Relaxed structures from a DFT study of these cases:
- the reaction Co* + Cl* + HBr(g) → CoBr* + HCl(g) at a top Co atom (originally bonded to 5 Cl) on CoCl2(10-14)
- the reaction CoBr* + Cl* → Co vacancy + CoClBr(g) at a top Co atom (originally bonded to 5 Cl) on CoCl2(10-14)
- the reaction Co* + 2 Cl* → Co vacancy + CoCl2(g) at a top Co atom (originally bonded to 5 Cl) on CoCl2(10-14)
- the reaction Co* + 2 Cl* + HBr(g) → Co vacancy + CoClBr(g) + HCl(g) at a top Co atom (originally bonded to 5 Cl) on CoCl2(10-14)
- the etch reaction CoCl2(s) + HBr(g) → CoClBr(g) + HCl(g) of bulk CoCl2 (R-3m)
- a top Co atom (originally bonded to 5 Cl) carrying 1 Br (the surface has 1 Cl fewer) on CoCl2(10-14)

They can include metastable forms and reference structures, such as a clean host or a free molecule. Learned potentials proposed many of the starting structures, and made any amorphous part.

A slab (1 Br, 47 Cl and 24 Co atoms, net moment 72 μB), relaxed in r2SCAN+rVV10 with the first 18 atoms held:
72
Lattice="12.6963 0 0 4.9352 11.6979 0 0 0 27.5" pbc="T T F"
Cl 12.586 0.162 6.004
Cl 2.826 2.115 6
Cl 5.766 4.064 6.002
Cl 8.706 6.013 6.003
Cl 11.646 7.96 6.004
Cl 14.584 9.909 6.005
Cl 7.898 0.851 6.411
Cl 10.836 2.801 6.411
Cl 13.774 4.753 6.413
Cl 4.016 6.702 6.414
Cl 6.955 8.65 6.414
Cl 9.894 10.598 6.411
Co 10.335 0.365 6.519
Co 13.272 2.317 6.518
Co 3.514 4.268 6.518
Co 6.454 6.216 6.52
Co 9.395 8.165 6.52
Co 12.332 10.114 6.519
Co 7.795 1.008 8.822
Co 10.732 2.958 8.824
Co 13.672 4.908 8.827
Co 3.911 6.86 8.826
Co 6.852 8.803 8.826
Co 9.792 10.753 8.824
Cl 10.197 0.574 8.853
Cl 5.413 1.407 8.875
Cl 13.136 2.526 8.853
Cl 8.351 3.355 8.88
Cl 3.377 4.477 8.853
Cl 11.289 5.309 8.878
Cl 6.316 6.423 8.854
Cl 14.226 7.26 8.886
Cl 9.256 8.372 8.854
Cl 4.47 9.207 8.885
Cl 12.195 10.322 8.854
Cl 7.411 11.153 8.877
Cl 7.732 1.095 11.269
Co 5.349 1.502 11.318
Cl 2.949 1.931 11.291
Cl 10.673 3.045 11.268
Co 8.295 3.439 11.33
Cl 5.889 3.879 11.292
Cl 13.607 4.995 11.269
Co 11.224 5.402 11.321
Cl 8.823 5.824 11.299
Cl 3.855 6.947 11.27
Co 14.168 7.345 11.335
Cl 11.76 7.781 11.317
Cl 6.794 8.895 11.269
Co 4.411 9.295 11.328
Cl 14.705 9.729 11.308
Cl 9.734 10.847 11.268
Co 7.353 11.244 11.321
Cl 4.952 11.675 11.298
Co 12.611 0.198 13.635
Co 2.83 2.155 13.627
Co 5.747 4.101 13.626
Co 8.679 6.02 13.635
Co 14.622 9.966 13.644
Cl 5.245 1.662 13.735
Cl 8.18 3.597 13.744
Cl 11.128 5.524 13.736
Cl 14.068 7.506 13.731
Co 11.62 7.945 13.663
Cl 4.326 9.449 13.749
Cl 7.264 11.398 13.732
Cl 10.369 0.43 14.132
Cl 3.502 4.313 14.135
Cl 6.43 6.248 14.139
Cl 13.288 2.353 14.151
Cl 9.363 8.159 14.16
Br 12.276 10.224 14.295

A slab (1 Br, 47 Cl and 24 Co atoms, net moment 72 μB), relaxed in r2SCAN+rVV10 with the first 18 atoms held:
72
Lattice="12.6963 0 0 4.9352 11.6979 0 0 0 27.5" pbc="T T F"
Cl 12.586 0.162 6.004
Cl 2.826 2.115 6
Cl 5.766 4.064 6.002
Cl 8.706 6.013 6.003
Cl 11.646 7.96 6.004
Cl 14.584 9.909 6.005
Cl 7.898 0.851 6.411
Cl 10.836 2.801 6.411
Cl 13.774 4.753 6.413
Cl 4.016 6.702 6.414
Cl 6.955 8.65 6.414
Cl 9.894 10.598 6.411
Co 10.335 0.365 6.519
Co 13.272 2.317 6.518
Co 3.514 4.268 6.518
Co 6.454 6.216 6.52
Co 9.395 8.165 6.52
Co 12.332 10.114 6.519
Co 7.793 1.01 8.823
Co 10.73 2.961 8.824
Co 13.669 4.909 8.827
Co 3.909 6.861 8.829
Co 6.851 8.809 8.829
Co 9.789 10.759 8.825
Cl 10.197 0.576 8.856
Cl 5.411 1.411 8.876
Cl 13.134 2.526 8.855
Cl 8.349 3.359 8.879
Cl 3.376 4.479 8.855
Cl 11.287 5.311 8.877
Cl 6.313 6.428 8.856
Cl 14.226 7.261 8.888
Cl 9.253 8.377 8.855
Cl 4.468 9.211 8.892
Cl 12.193 10.325 8.855
Cl 7.406 11.158 8.886
Cl 7.73 1.1 11.27
Co 5.349 1.508 11.323
Cl 2.949 1.942 11.296
Cl 10.671 3.053 11.27
Co 8.291 3.447 11.329
Cl 5.888 3.888 11.299
Cl 13.601 4.998 11.275
Co 11.218 5.406 11.323
Cl 8.816 5.832 11.298
Cl 3.85 6.95 11.279
Co 14.159 7.343 11.339
Cl 11.754 7.785 11.298
Cl 6.791 8.901 11.278
Co 4.41 9.297 11.343
Cl 14.708 9.727 11.322
Cl 9.733 10.854 11.272
Co 7.355 11.253 11.336
Cl 4.948 11.672 11.326
Co 2.818 2.161 13.635
Co 5.757 4.096 13.637
Co 8.694 6.048 13.636
Co 11.617 8 13.638
Co 12.557 0.231 13.658
Cl 5.254 1.666 13.738
Cl 8.187 3.605 13.739
Cl 11.112 5.556 13.741
Cl 14.024 7.505 13.744
Co 14.542 9.983 13.65
Cl 7.265 11.439 13.743
Br 4.35 9.385 13.937
Cl 10.289 0.455 14.09
Cl 3.507 4.312 14.147
Cl 9.368 8.207 14.144
Cl 13.263 2.372 14.159
Cl 6.448 6.244 14.164
Cl 12.298 10.159 14.162

A molecule (1 Br, 1 Cl and 1 Co atoms, net moment 3 μB), relaxed in r2SCAN+rVV10:
3
pbc="F F F"
Co 0.009 -0.006 -0.042
Cl 0.473 -0.131 -2.05
Br -0.482 0.136 2.091
